Relaxed surfaces of WSi2O7 (Pmma)

Miller indices refer to the conventional cell with roughly a = 10.5 Å, b = 7.2 Å, c = 8.2 Å. A slab's termination, or an adsorbate's site, needn't be the most stable one. Unless it was free, the lattice is the bulk crystal's, which may come from another functional.

A (001) slab (56 O, 16 Si and 8 W atoms), relaxed in r2SCAN:
80
Lattice="7.2275 0 0 0 10.5618 0 0 0 31.157" pbc="T T F"
O 0 2.64 7.299
W 0 2.64 8.979
O 1.331 1.31 9.306
O 5.897 1.31 9.306
O 1.331 3.971 9.306
O 5.897 3.971 9.306
O 3.614 5.319 9.305
O 1.303 6.625 9.308
O 5.925 6.625 9.308
O 1.303 9.218 9.308
O 5.925 9.218 9.308
O 3.614 10.524 9.305
Si 2.085 5.289 9.826
Si 5.143 5.289 9.826
W 0 7.921 9.752
Si 2.085 10.554 9.826
Si 5.143 10.554 9.826
O 2.064 5.351 11.434
O 5.164 5.351 11.434
O 2.064 10.492 11.434
O 5.164 10.492 11.434
O 0 2.64 11.525
O 0 7.921 11.461
Si 2.088 5.305 13.041
Si 5.139 5.305 13.041
Si 2.088 10.537 13.041
Si 5.139 10.537 13.041
W 0 2.64 13.243
O 1.334 1.312 13.533
O 5.894 1.312 13.533
O 1.334 3.969 13.533
O 5.894 3.969 13.533
O 3.614 5.315 13.565
O 1.318 6.608 13.616
O 5.909 6.608 13.616
O 1.318 9.235 13.616
O 5.909 9.235 13.616
O 3.614 10.528 13.565
W 0 7.921 13.934
O 0 2.64 15.505
O 0 7.921 15.652
W 0 2.64 17.223
O 1.318 1.327 17.541
O 5.909 1.327 17.541
O 1.318 3.954 17.541
O 5.909 3.954 17.541
O 3.614 0.034 17.592
O 3.614 5.247 17.592
O 1.334 6.593 17.624
O 5.894 6.593 17.624
O 1.334 9.25 17.624
O 5.894 9.25 17.624
W 0 7.921 17.914
Si 2.088 0.025 18.116
Si 5.139 0.025 18.116
Si 2.088 5.256 18.116
Si 5.139 5.256 18.116
O 0 7.921 19.632
O 2.064 0.07 19.723
O 5.164 0.07 19.723
O 0 2.64 19.696
O 2.064 5.211 19.723
O 5.164 5.211 19.723
Si 2.085 0.008 21.331
Si 5.143 0.008 21.331
Si 2.085 5.273 21.331
Si 5.143 5.273 21.331
W 0 2.64 21.405
O 1.303 1.344 21.849
O 5.925 1.344 21.849
O 1.303 3.937 21.849
O 5.925 3.937 21.849
O 3.614 0.038 21.852
O 3.614 5.243 21.852
O 1.331 6.591 21.851
O 5.897 6.591 21.851
O 1.331 9.252 21.851
O 5.897 9.252 21.851
W 0 7.921 22.178
O 0 7.921 23.858

A (120) slab (84 O, 24 Si and 12 W atoms), relaxed in r2SCAN with the first 46 atoms held:
120
Lattice="8.1702 0 0 0 22.3259 0 0 0 25.0464" pbc="T T F"
O 1.983 1.841 10.838
O 6.202 1.831 10.844
O 1.921 8.801 10.806
O 6.249 8.846 10.821
O 1.968 15.816 10.784
O 6.187 15.805 10.789
Si 2.482 14.317 11.095
O 4.085 14.304 11.108
Si 5.688 14.302 11.09
O 1.968 18.304 11.635
O 6.187 18.309 11.646
O 0.038 0.159 11.668
W 2.281 0.159 11.668
O 4.013 0.159 11.668
W 6.488 0.159 11.668
O 1.968 4.339 11.702
O 6.187 4.334 11.691
Si 2.482 8.326 12.242
O 4.085 8.339 12.229
Si 5.688 8.341 12.247
O 6.187 6.838 12.548
O 1.921 13.842 12.531
O 6.249 13.797 12.516
O 1.983 20.802 12.499
O 6.202 20.812 12.493
O 1.968 6.827 12.553
Si 2.482 19.298 12.799
O 4.085 19.3 12.818
Si 5.688 19.313 12.804
O 6.202 0.975 13.345
O 1.983 0.98 13.356
W 1.682 5.155 13.378
O 4.157 5.155 13.378
W 5.889 5.155 13.378
O 8.132 5.155 13.378
O 1.983 9.33 13.4
O 6.202 9.335 13.411
O 4.085 13.336 13.938
Si 2.482 13.338 13.957
Si 5.688 13.323 13.952
O 1.968 3.483 14.203
O 6.187 3.472 14.208
O 1.921 18.794 14.225
O 6.249 18.839 14.24
O 1.983 11.834 14.257
O 6.202 11.824 14.263
O 6.553 5.42 6.826
O 6.127 12.461 7.168
O 6.646 21.295 7.459
Si 5.916 5.55 8.228
O 4.194 5.576 8.253
O 2.023 16.682 8.28
O 6.034 16.69 8.262
O 1.919 9.842 8.513
O 4.181 20.898 8.535
O 6.155 9.939 8.559
O 3.877 11.725 8.733
O 0.097 11.79 8.675
W 6.467 11.805 8.674
Si 5.857 20.76 8.699
Si 2.734 5.605 8.75
O 2.007 7.014 8.843
O 6.215 7.062 8.896
W 2.156 11.701 8.899
O 2.042 19.22 8.989
O 6.102 19.244 9.146
Si 2.779 20.555 9.116
O 6.199 4.223 9.194
O 2.049 4.25 9.204
O 4.089 8.512 9.232
Si 5.712 8.537 9.332
Si 2.496 8.558 9.331
W 1.709 17.407 9.802
W 5.845 17.451 9.793
O 8.127 17.502 9.816
O 4.077 17.506 9.936
O 2.06 21.718 9.905
O 6.122 13.085 9.982
O 1.967 13.169 9.998
O 6.136 21.696 10.041
O 4.102 3.31 10.471
Si 5.722 3.365 10.488
Si 2.511 3.347 10.572
Si 5.659 1.967 14.475
Si 2.448 1.949 14.559
O 4.068 2.003 14.575
O 2.035 5.944 15.005
O 6.203 14.471 15.049
O 6.11 5.922 15.141
O 4.093 10.133 15.11
O 2.049 14.555 15.064
O 0.043 10.138 15.23
W 6.461 10.233 15.245
W 2.325 10.189 15.253
Si 2.458 19.102 15.715
Si 5.675 19.081 15.716
O 6.122 1.064 15.842
O 4.081 19.127 15.814
O 1.971 1.091 15.852
Si 5.391 7.085 15.93
O 2.068 8.395 15.901
O 6.128 8.42 16.057
W 6.014 15.938 16.147
O 1.956 20.578 16.151
O 6.163 20.625 16.203
Si 2.313 6.88 16.348
O 4.293 15.915 16.313
Si 5.436 22.035 16.296
W 1.704 15.834 16.373
O 8.074 15.85 16.371
O 3.989 6.742 16.511
O 2.015 17.7 16.488
O 6.251 17.798 16.533
O 2.136 10.95 16.785
O 6.148 10.958 16.767
Si 2.254 22.089 16.818
O 3.976 22.063 16.794
O 1.524 6.345 17.587
O 2.043 15.178 17.879
O 1.617 22.219 18.221

A (010) slab (56 O, 16 Si and 8 W atoms), relaxed in r2SCAN:
80
Lattice="8.1702 0 0 0 10.5618 0 0 0 29.195" pbc="T T F"
O 6.827 0.309 7.526
O 1.343 5.59 7.526
O 4.218 0.021 8.489
O 3.952 5.301 8.489
Si 5.9 0.088 8.704
Si 2.27 5.368 8.704
Si 5.326 5.256 9.222
Si 2.844 10.537 9.222
O 6.024 3.884 9.5
O 2.147 9.165 9.5
O 2.088 3.979 9.636
O 6.082 9.26 9.636
O 2.22 1.289 9.78
O 5.95 6.57 9.78
O 5.988 1.264 9.926
O 2.182 6.545 9.926
O 0.008 2.663 10.858
O 8.162 7.944 10.858
W 6.457 2.666 10.999
W 2.283 2.829 11.047
W 1.714 7.947 10.999
W 5.887 8.11 11.047
O 4.009 2.835 11.175
O 4.161 8.116 11.175
O 6.237 4.197 12.115
O 1.933 9.478 12.115
O 1.89 4.204 12.273
O 6.28 9.485 12.273
O 1.938 1.527 12.419
O 6.232 6.808 12.419
O 6.257 1.583 12.531
O 1.913 6.864 12.531
Si 2.482 0.134 13.023
O 4.097 0.146 12.982
O 4.074 5.427 12.982
Si 5.688 5.415 13.023
Si 5.698 0.18 13.117
Si 2.472 5.461 13.117
O 6.172 5.23 14.548
O 1.998 10.511 14.548
O 6.172 0.051 14.647
O 1.998 5.332 14.647
Si 5.698 5.101 16.078
Si 2.472 10.382 16.078
Si 2.482 5.147 16.172
O 4.097 5.135 16.213
O 4.074 10.416 16.213
Si 5.688 10.428 16.172
O 6.257 3.698 16.664
O 1.913 8.979 16.664
O 1.938 3.754 16.776
O 6.232 9.034 16.776
O 1.89 1.077 16.922
O 6.28 6.358 16.922
O 6.237 1.084 17.08
O 1.933 6.365 17.08
O 4.009 2.446 18.02
O 4.161 7.727 18.02
W 2.283 2.452 18.148
W 5.887 7.733 18.148
W 6.457 2.615 18.196
W 1.714 7.896 18.196
O 0.008 2.618 18.337
O 8.162 7.899 18.337
O 5.988 4.017 19.269
O 2.182 9.298 19.269
O 2.22 3.992 19.415
O 5.95 9.273 19.415
O 2.088 1.302 19.559
O 6.082 6.583 19.559
O 6.024 1.397 19.695
O 2.147 6.678 19.695
Si 5.326 0.025 19.973
Si 2.844 5.306 19.973
Si 5.9 5.193 20.491
Si 2.27 10.474 20.491
O 4.218 5.26 20.706
O 3.952 10.541 20.706
O 6.827 4.972 21.669
O 1.343 10.253 21.669
